Relaxed crystal structures

Mn8Fe8Si15 (P1), no spin, relaxed in r2SCAN:
{"group": "P1", "cell": {"a": 7.628, "b": 7.671, "c": 7.634, "alpha": 109.04, "beta": 109.69, "gamma": 109.66}, "sites": [["Mn", "1a", 0.512, 0.512, 0.137], ["Mn", "1a", 0.5128, 0.0117, 0.6367], ["Mn", "1a", 0.0107, 0.5099, 0.6366], ["Mn", "1a", 0.0124, 0.0127, 0.1361], ["Mn", "1a", 0.3878, 0.4939, 0.7517], ["Mn", "1a", 0.3705, 0.9866, 0.2533], ["Mn", "1a", 0.8701, 0.4877, 0.2547], ["Mn", "1a", 0.8696, 0.9867, 0.7542], ["Fe", "1a", 0.6181, 0.3822, 0.614], ["Fe", "1a", 0.6206, 0.8761, 0.1141], ["Fe", "1a", 0.1232, 0.3753, 0.1137], ["Fe", "1a", 0.1222, 0.8742, 0.6132], ["Fe", "1a", 0.4839, 0.6218, 0.5087], ["Fe", "1a", 0.4826, 0.1255, 0.0019], ["Fe", "1a", 0.9877, 0.623, 0.0048], ["Fe", "1a", 0.9855, 0.126, 0.504], ["Si", "1a", 0.7145, 0.2157, 0.3451], ["Si", "1a", 0.2156, 0.7151, 0.3464], ["Si", "1a", 0.2156, 0.2164, 0.8446], ["Si", "1a", 0.3713, 0.2806, 0.2504], ["Si", "1a", 0.3784, 0.7859, 0.7554], ["Si", "1a", 0.8715, 0.2827, 0.7537], ["Si", "1a", 0.868, 0.7784, 0.2391], ["Si", "1a", 0.12, 0.3677, 0.4031], ["Si", "1a", 0.109, 0.8627, 0.8986], ["Si", "1a", 0.6254, 0.3728, 0.9049], ["Si", "1a", 0.622, 0.8679, 0.4022], ["Si", "1a", 0.7789, 0.6294, 0.5104], ["Si", "1a", 0.7752, 0.1211, 0.0042], ["Si", "1a", 0.2785, 0.6258, 0.001], ["Si", "1a", 0.2757, 0.1232, 0.5018]]}

Nb2MnFeSi2 (Pmc21), relaxed in r2SCAN:
{"group": "Pmc2_1", "cell": {"a": 3.522, "b": 7.538, "c": 6.353}, "sites": [["Nb", "2a", 0, 0.4179, 0.021], ["Nb", "2b", 0.5, 0.0833, 0.9494], ["Mn", "2a", 0, 0.8104, 0.1196], ["Fe", "2b", 0.5, 0.6872, 0.8467], ["Si", "2a", 0, 0.8816, 0.7497], ["Si", "2b", 0.5, 0.6164, 0.2206]]}

Zr2MnFeSi2 (Pmc21), relaxed in r2SCAN:
{"group": "Pmc2_1", "cell": {"a": 3.673, "b": 7.751, "c": 6.627}, "sites": [["Zr", "2a", 0, 0.4233, 0.021], ["Zr", "2b", 0.5, 0.0742, 0.9549], ["Mn", "2a", 0, 0.8094, 0.1204], ["Fe", "2b", 0.5, 0.6882, 0.8518], ["Si", "2a", 0, 0.8728, 0.7538], ["Si", "2b", 0.5, 0.621, 0.2206]]}

HfZrMnFeSi2 (Pmc21), relaxed in r2SCAN:
{"group": "Pmc2_1", "cell": {"a": 3.651, "b": 7.707, "c": 6.591}, "sites": [["Zr", "2a", 0, 0.4246, 0.021], ["Hf", "2b", 0.5, 0.0748, 0.9531], ["Mn", "2a", 0, 0.812, 0.1166], ["Fe", "2b", 0.5, 0.6909, 0.8514], ["Si", "2a", 0, 0.8758, 0.7501], ["Si", "2b", 0.5, 0.6233, 0.2209]]}

ScTaMnFeSi2 (Pmc21), relaxed in r2SCAN:
{"group": "Pmc2_1", "cell": {"a": 3.6, "b": 7.616, "c": 6.419}, "sites": [["Ta", "2a", 0, 0.4271, 0.021], ["Sc", "2b", 0.5, 0.0795, 0.9467], ["Mn", "2a", 0, 0.8067, 0.1168], ["Fe", "2b", 0.5, 0.6857, 0.8492], ["Si", "2a", 0, 0.8672, 0.7458], ["Si", "2b", 0.5, 0.6125, 0.222]]}

Zr2Mn2FeSi (Cmcm), relaxed in r2SCAN:
{"group": "Cmcm", "cell": {"a": 5.149, "b": 8.736, "c": 8.087}, "sites": [["Zr", "8f", 0, 0.332, 0.0618], ["Mn", "8g", 0.2541, 0.0857, 0.25], ["Fe", "4c", 0, 0.8299, 0.25], ["Si", "4a", 0, 0, 0]]}

Nb2Mn2FeSi (Cmcm), relaxed in r2SCAN:
{"group": "Cmcm", "cell": {"a": 4.91, "b": 8.381, "c": 7.905}, "sites": [["Nb", "8f", 0, 0.3334, 0.0637], ["Mn", "8g", 0.2552, 0.0848, 0.25], ["Fe", "4c", 0, 0.8302, 0.25], ["Si", "4a", 0, 0, 0]]}

ZrNbMn2FeSi (Cmc21), relaxed in r2SCAN:
{"group": "Cmc2_1", "cell": {"a": 5.03, "b": 8.553, "c": 7.976}, "sites": [["Zr", "4a", 0, 0.333, 0.062], ["Nb", "4a", 0, 0.3328, 0.4354], ["Mn", "8b", 0.2549, 0.0848, 0.249], ["Fe", "4a", 0, 0.83, 0.2477], ["Si", "4a", 0, 0.0005, -0.0025]]}

Nb2Mn2FeSi (C2/m), relaxed in r2SCAN:
{"group": "C2/m", "cell": {"a": 8.355, "b": 4.915, "c": 4.852, "beta": 125.15}, "sites": [["Nb", "4i", 0.3749, 0, 0.1255], ["Mn", "4f", 0.25, 0.25, 0.5], ["Fe", "2c", 0, 0, 0.5], ["Si", "2a", 0, 0, 0]]}
